Relaxed structures from a DFT study of the reaction O-Hf(NEtMe)3* + H2O → O-Hf(NEtMe)2(OH)* + HNEtMe (co-reactant's ligand exchange; following O-H* + Hf(NEtMe)4 → O-Hf(NEtMe)3* + HNEtMe; the grafted Hf is bonded to one O and one OH of the surface) on hydroxylated hexagonal La2O3(0001), with 10.0 OH per nm²

They can include metastable forms and reference structures, such as a clean host or a free molecule. Learned potentials proposed many of the starting structures, and made any amorphous part.

A slab (C6H28HfLa36N2O61), relaxed in r2SCAN+rVV10 with the first 45 atoms held:
134
Lattice="11.7859 0 0 -5.893 10.2069 0 0 0 30" pbc="T T F"
O 1.963 1.134 6
O 5.891 1.134 6
O 9.82 1.134 6
O -0.001 4.536 6
O 3.927 4.536 6
O 7.856 4.536 6
O -1.966 7.938 6
O 1.963 7.938 6
O 5.891 7.938 6
La -0.001 2.267 6.603
La 3.928 2.267 6.603
La 7.856 2.267 6.603
La -1.965 5.67 6.603
La 1.963 5.67 6.603
La 5.892 5.67 6.603
La -3.93 9.072 6.603
La -0.001 9.072 6.603
La 3.928 9.072 6.603
O 3.926 0 8.106
O 7.855 0 8.106
O 11.784 0 8.106
O 1.962 3.402 8.106
O 5.891 3.402 8.106
O 9.82 3.402 8.106
O -0.002 6.805 8.106
O 3.926 6.805 8.106
O 7.855 6.805 8.106
La 1.96 1.131 9.585
La 5.888 1.131 9.585
La 9.817 1.131 9.585
La -0.005 4.533 9.585
La 3.924 4.533 9.585
La 7.853 4.533 9.585
La -1.969 7.936 9.585
La 1.96 7.936 9.585
La 5.888 7.936 9.585
O -0.004 2.265 10.241
O 3.924 2.265 10.241
O 7.853 2.265 10.241
O -1.968 5.668 10.241
O 1.96 5.668 10.241
O 5.889 5.668 10.241
O -3.933 9.07 10.241
O -0.004 9.07 10.241
O 3.924 9.07 10.241
O 5.894 7.949 11.943
O 5.865 1.04 12
O 1.894 1.174 12.043
O 9.891 1.198 12.027
O 3.956 4.571 12.104
O 7.756 4.553 12.093
O -1.886 7.868 12.135
O 0.009 4.545 12.249
O 1.952 7.905 12.152
La 3.907 2.229 12.684
La 7.834 2.196 12.698
La -2.069 5.607 12.723
La 5.866 5.795 12.737
La -3.945 9.065 12.685
La 0.017 9.079 12.702
La 4.001 9.131 12.72
La -0.015 2.249 12.796
La 2.037 5.638 12.797
O -5.637 9.951 14.194
O 5.814 2.682 14.262
O 9.168 3.227 14.345
O -4.036 7.103 14.254
O 4.108 7.343 14.279
O 3.665 0.053 14.365
O 8.174 0.213 14.365
O 2.462 3.193 14.352
H 5.825 3.577 14.686
O -1.626 5.836 15.05
O 0.088 8.613 15.076
O 5.789 5.153 15.183
O 1.751 5.855 15.211
O -0.123 2.392 15.498
La 1.821 1.156 15.555
La 8.016 4.724 15.759
La 5.954 7.769 15.779
La -2.081 8.002 15.757
La 2.286 8.106 15.822
La 5.798 0.745 15.89
La 9.524 1.461 15.941
La 3.649 4.552 15.975
La -0.03 4.644 16.199
O 7.187 2.63 16.736
O 4.504 9.512 16.715
O 3.847 2.155 16.818
O -4.076 9.329 16.854
O 4.145 6.668 17.15
O 1.826 10.164 17.23
O 7.901 6.562 17.273
O -2.02 3.624 17.368
H 4.188 9.351 17.612
O -1.151 9.469 17.562
H 7.363 2.442 17.664
H -3.654 9.291 17.72
H 3.822 1.933 17.755
O 1.887 4.491 17.765
O -0.972 6.541 17.752
H -1.871 6.266 17.98
H 3.775 6.803 18.028
H 1.546 6.431 18.147
O 1.479 7.405 18.139
H -3.939 6.928 18.16
H 1.669 10.026 18.188
H 9.527 3.758 18.29
H 1.942 4.06 18.621
Hf -0.281 8.301 18.812
H 5.588 1.205 19.084
H 7.152 1.662 19.796
C 6.273 0.997 19.91
N 0.752 9.807 19.93
H -1.66 5.704 20.147
N -1.742 7.79 20.196
H -2.247 9.808 20.241
H 2.403 7.617 20.415
H -3.241 6.354 20.631
C -2.149 6.505 20.709
H 5.775 1.313 20.843
H -3.51 8.734 20.832
C -2.417 8.903 20.84
H 2.659 10.084 20.799
C 1.697 9.578 21.009
C 1.954 8.105 21.28
H 1.015 7.591 21.515
H -1.89 6.35 21.767
H 1.323 10.048 21.937
H 2.622 7.981 22.134
C -1.965 9.186 22.272
H -0.892 9.389 22.286
H -2.488 10.052 22.684
H -2.161 8.337 22.929

A slab (C6H28HfLa36N2O61), relaxed in r2SCAN+rVV10 with the first 45 atoms held:
134
Lattice="11.7859 0 0 -5.893 10.2069 0 0 0 30" pbc="T T F"
O 1.963 1.134 6
O 5.892 1.134 6
O 9.82 1.134 6
O -0.001 4.536 6
O 3.927 4.536 6
O 7.856 4.536 6
O -1.966 7.938 6
O 1.963 7.938 6
O 5.892 7.938 6
La -0.001 2.267 6.603
La 3.928 2.267 6.603
La 7.856 2.267 6.603
La -1.965 5.67 6.603
La 1.963 5.67 6.603
La 5.892 5.67 6.603
La -3.93 9.072 6.603
La -0.001 9.072 6.603
La 3.928 9.072 6.603
O 3.926 0 8.106
O 7.855 0 8.106
O 11.784 0 8.106
O 1.962 3.402 8.106
O 5.891 3.402 8.106
O 9.82 3.402 8.106
O -0.002 6.805 8.106
O 3.926 6.805 8.106
O 7.855 6.805 8.106
La 1.96 1.131 9.585
La 5.888 1.131 9.585
La 9.817 1.131 9.585
La -0.005 4.533 9.585
La 3.924 4.533 9.585
La 7.853 4.533 9.585
La -1.969 7.936 9.585
La 1.96 7.936 9.585
La 5.888 7.936 9.585
O -0.004 2.265 10.241
O 3.924 2.265 10.241
O 7.853 2.265 10.241
O -1.968 5.668 10.241
O 1.96 5.668 10.241
O 5.889 5.668 10.241
O -3.933 9.07 10.241
O -0.004 9.07 10.241
O 3.924 9.07 10.241
O 5.897 7.95 11.943
O 5.864 1.04 12.002
O 1.893 1.173 12.049
O 9.891 1.199 12.025
O 7.753 4.548 12.093
O 3.957 4.57 12.106
O -1.882 7.871 12.141
O 1.951 7.904 12.156
O 0.009 4.545 12.25
La 3.907 2.23 12.687
La 7.832 2.193 12.699
La -2.072 5.606 12.718
La 5.868 5.797 12.738
La -3.944 9.064 12.684
La 0.02 9.081 12.707
La 4.001 9.132 12.722
La -0.019 2.252 12.793
La 2.038 5.638 12.796
O -4.038 7.093 14.247
O -5.63 9.937 14.205
O 5.806 2.666 14.273
O 9.163 3.221 14.347
O 4.115 7.348 14.284
O 3.672 0.064 14.369
O 8.198 0.199 14.361
O 2.457 3.201 14.357
H 5.824 3.564 14.692
O -1.62 5.83 15.032
O 0.091 8.628 15.093
O 5.788 5.146 15.182
O 1.755 5.867 15.212
La 1.814 1.154 15.549
O -0.131 2.386 15.49
La 8.018 4.731 15.756
La 5.959 7.776 15.779
La -2.078 7.995 15.75
La 2.295 8.109 15.825
La 5.766 0.743 15.914
La 9.513 1.463 15.943
La 3.651 4.557 15.98
La -0.023 4.64 16.178
O 7.201 2.627 16.725
O 4.495 9.513 16.722
O 3.83 2.16 16.84
O -4.072 9.33 16.852
O 4.152 6.668 17.148
O 1.794 10.145 17.228
O 7.9 6.56 17.274
O -2.012 3.645 17.371
H 4.202 9.342 17.625
H -3.528 9.356 17.65
O -1.214 9.449 17.587
H 7.379 2.484 17.661
O -0.953 6.584 17.683
H 3.804 1.937 17.777
O 1.879 4.519 17.771
H -1.827 6.262 17.949
H 3.777 6.812 18.023
H -3.967 6.973 18.138
H 1.602 6.45 18.196
O 1.551 7.427 18.205
H 1.655 10.063 18.194
H 9.557 3.787 18.297
H 1.939 4.071 18.618
H 5.841 1.342 18.786
Hf -0.226 8.304 18.802
C 6.232 1.134 19.79
H 7.172 1.715 19.887
H -3.625 9.033 19.918
N 0.617 9.925 19.884
H -0.886 5.505 20.006
H -2.605 5.799 20.289
N -1.33 7.525 20.38
H 4.239 1.239 20.632
C -1.587 6.114 20.583
H 5.127 2.773 20.687
C 5.222 1.688 20.795
H -4.071 7.568 20.81
C -3.56 8.531 20.889
H 1.73 8.545 21.006
C 1.449 9.602 21.028
H 2.383 10.189 21.034
C -2.096 8.353 21.293
H -1.622 9.337 21.35
H -1.469 5.838 21.642
H -4.108 9.134 21.618
H 5.52 1.482 21.824
H 0.95 9.776 21.993
H -2.056 7.927 22.308

A slab (C6H28HfLa36N2O61), relaxed in r2SCAN+rVV10 with the first 45 atoms held:
134
Lattice="11.7859 0 0 -5.893 10.2069 0 0 0 30" pbc="T T F"
O 1.963 1.134 6
O 5.891 1.134 6
O 9.82 1.134 6
O -0.001 4.536 6
O 3.927 4.536 6
O 7.856 4.536 6
O -1.966 7.938 6
O 1.963 7.938 6
O 5.891 7.938 6
La -0.001 2.267 6.603
La 3.928 2.267 6.603
La 7.856 2.267 6.603
La -1.965 5.67 6.603
La 1.963 5.67 6.603
La 5.892 5.67 6.603
La -3.93 9.072 6.603
La -0.001 9.072 6.603
La 3.928 9.072 6.603
O 3.926 0 8.106
O 7.855 0 8.106
O 11.784 0 8.106
O 1.962 3.402 8.106
O 5.891 3.402 8.106
O 9.82 3.402 8.106
O -0.002 6.805 8.106
O 3.926 6.805 8.106
O 7.855 6.805 8.106
La 1.96 1.131 9.585
La 5.888 1.131 9.585
La 9.817 1.131 9.585
La -0.005 4.533 9.585
La 3.924 4.533 9.585
La 7.853 4.533 9.585
La -1.969 7.936 9.585
La 1.96 7.936 9.585
La 5.888 7.936 9.585
O -0.004 2.265 10.241
O 3.924 2.265 10.241
O 7.853 2.265 10.241
O -1.968 5.668 10.241
O 1.96 5.668 10.241
O 5.889 5.668 10.241
O -3.933 9.07 10.241
O -0.004 9.07 10.241
O 3.924 9.07 10.241
O 5.909 1.042 12.021
O 1.882 1.191 12.034
O 9.886 1.157 12.041
O 5.889 7.94 11.962
O 3.999 4.575 12.079
O 7.816 4.567 12.112
O -1.959 7.9 12.116
O 1.9 7.877 12.124
O -0.012 4.564 12.289
La 3.927 2.219 12.682
La 7.881 2.219 12.675
La 2.063 5.632 12.75
La 5.897 5.785 12.733
La -3.992 9.122 12.742
La -0.024 9.061 12.66
La 3.952 9.071 12.74
La -0.005 2.245 12.805
La -2.057 5.655 12.775
O 5.942 2.777 14.199
O 3.624 0.255 14.343
O 9.309 3.145 14.349
O 4.015 7.138 14.303
O -4.053 7.319 14.3
O 5.716 9.876 14.261
O 8.159 0.086 14.443
O 2.619 3.247 14.36
H 5.908 3.663 14.649
O -0.061 8.614 14.989
O 1.659 5.842 15.127
O 5.943 5.181 15.196
O -1.769 5.777 15.189
O 0.133 2.341 15.357
La 5.908 0.767 15.706
La 9.898 1.247 15.699
La 5.883 7.802 15.747
La 3.733 4.711 15.821
La 2.21 1.399 15.885
La 8.085 4.525 15.911
La -2.164 7.978 15.941
La 2.013 7.994 15.869
La 0.002 4.592 16.134
O 7.666 2.172 16.746
O 4.418 2.509 16.723
O -4.326 9.419 16.83
O 4.019 9.412 16.967
O 7.698 6.544 17.175
O -1.465 9.934 17.215
O 3.878 6.674 17.276
O 0.011 7.042 17.325
O -1.822 3.609 17.432
O 1.916 3.652 17.395
H 7.665 2.133 17.708
H 4.393 2.257 17.653
H 4.104 8.835 17.733
H -3.989 9.236 17.718
O 1.183 9.66 17.722
H -3.8 6.947 18.004
H 2.028 9.978 18.056
H 3.811 6.556 18.228
H 2.176 3.579 18.318
H 0.199 6.822 18.254
H -1.938 3.423 18.367
Hf -0.576 9.135 18.804
O -2.304 7.984 18.876
H 3.207 1.064 19.178
H 2.506 8.089 19.319
H -2.238 7.162 19.371
H 2.175 6.43 19.826
H 4.088 2.413 19.943
C 3.823 1.342 20.039
N 4.998 0.502 20.094
H -0.898 5.5 20.052
C 1.978 7.492 20.069
N 0.581 7.846 20.085
H 3.181 1.257 20.926
H 0.601 5.156 20.914
H 6.847 0.323 21.017
C -0.348 5.693 20.98
H 2.461 7.681 21.042
H 6.171 1.955 21.054
C 5.916 0.884 21.153
C -0.125 7.197 21.176
H -1.101 7.683 21.306
H -0.914 5.262 21.81
H 0.413 7.351 22.129
C 5.401 0.63 22.568
H -0.729 9.78 22.699
H 4.502 1.21 22.782
H 6.156 0.908 23.307
